Relaxed structures: Si/Si0.25Ge0.75 on Si0.625Ge0.375(001)

Each layer is strained to the substrate's lattice, and an alloy is one quasirandom cell.

A superlattice of the two layers (Ge38Si58), relaxed in r2SCAN:
96
Lattice="7.798 0 0 0 7.798 0 0 0 33.0373" pbc="T T T"
Si 3.903 0.022 0.691
Si 7.794 -0.001 0.708
Si 3.904 3.877 0.688
Si 7.793 3.899 0.705
Si 1.953 -0.001 2.028
Si 5.845 0.007 2.037
Si 1.953 3.899 2.026
Si 5.845 3.892 2.036
Si 1.949 1.95 3.368
Si 5.849 1.95 3.381
Si 1.954 5.848 3.367
Si 5.844 5.848 3.368
Si 0.003 1.949 4.712
Si 3.896 1.95 4.712
Si 0 5.848 4.703
Si 3.899 5.848 4.712
Si 3.898 0 6.049
Si 0.001 3.901 6.046
Si 3.898 3.899 6.05
Si 0.001 7.796 6.047
Si 5.849 -0.001 7.386
Si 1.949 3.9 7.387
Si 5.849 3.899 7.386
Si 1.949 7.797 7.387
Si 1.949 1.95 8.724
Si 5.849 1.95 8.724
Si 1.949 5.848 8.725
Si 5.849 5.848 8.726
Si 0 1.95 10.063
Si 3.899 1.95 10.062
Si 0.001 5.848 10.064
Si 3.898 5.848 10.063
Si 0.001 0.001 11.401
Si 3.898 0 11.4
Si 0.001 3.898 11.402
Si 3.898 3.899 11.403
Si 1.95 0.002 12.741
Si 1.949 3.898 12.745
Si 5.849 3.9 12.739
Si 5.848 7.797 12.736
Si 1.951 1.947 14.087
Si 5.847 1.948 14.072
Si 1.948 5.851 14.081
Si 5.85 5.85 14.078
Si 3.907 1.949 15.414
Si 7.79 1.946 15.41
Si 3.9 5.85 15.409
Si 7.797 5.853 15.416
Ge 7.789 0.005 16.805
Ge 3.905 3.901 16.791
Ge 7.792 3.895 16.785
Ge 3.908 7.797 16.797
Ge 1.953 0.011 18.23
Ge 1.946 3.89 18.218
Ge 5.853 3.921 18.241
Ge 5.845 7.778 18.265
Ge 1.943 5.845 19.636
Si 5.854 5.838 19.649
Ge 1.969 1.956 19.68
Ge 5.829 1.963 19.679
Ge 3.921 5.815 21.039
Si 3.901 1.982 21.076
Ge 7.796 1.955 21.114
Ge 7.775 5.843 21.067
Ge 3.908 0.017 22.427
Si 0.016 3.915 22.483
Si 3.881 3.885 22.452
Si 7.789 7.782 22.461
Si 1.956 3.906 23.814
Ge 5.84 3.927 23.841
Ge 1.931 7.791 23.835
Ge 5.867 7.767 23.866
Ge 1.946 1.982 25.231
Ge 5.852 1.955 25.256
Ge 1.977 5.815 25.25
Si 5.823 5.841 25.273
Si 3.921 5.843 26.643
Ge 0.001 1.961 26.683
Ge 3.898 1.954 26.673
Ge 7.776 5.837 26.652
Ge 3.909 3.936 28.074
Ge 7.789 3.906 28.117
Ge 3.902 7.76 28.062
Ge 7.796 7.792 28.094
Ge 1.962 3.907 29.517
Ge 5.836 3.927 29.549
Ge 1.96 7.79 29.511
Ge 5.839 7.77 29.531
Ge 1.985 1.948 30.949
Si 5.846 5.853 30.945
Ge 5.814 1.945 30.956
Ge 1.95 5.85 30.95
Ge 0.001 1.948 32.362
Si 3.899 1.947 32.374
Ge 7.768 5.85 32.357
Ge 3.928 5.85 32.358
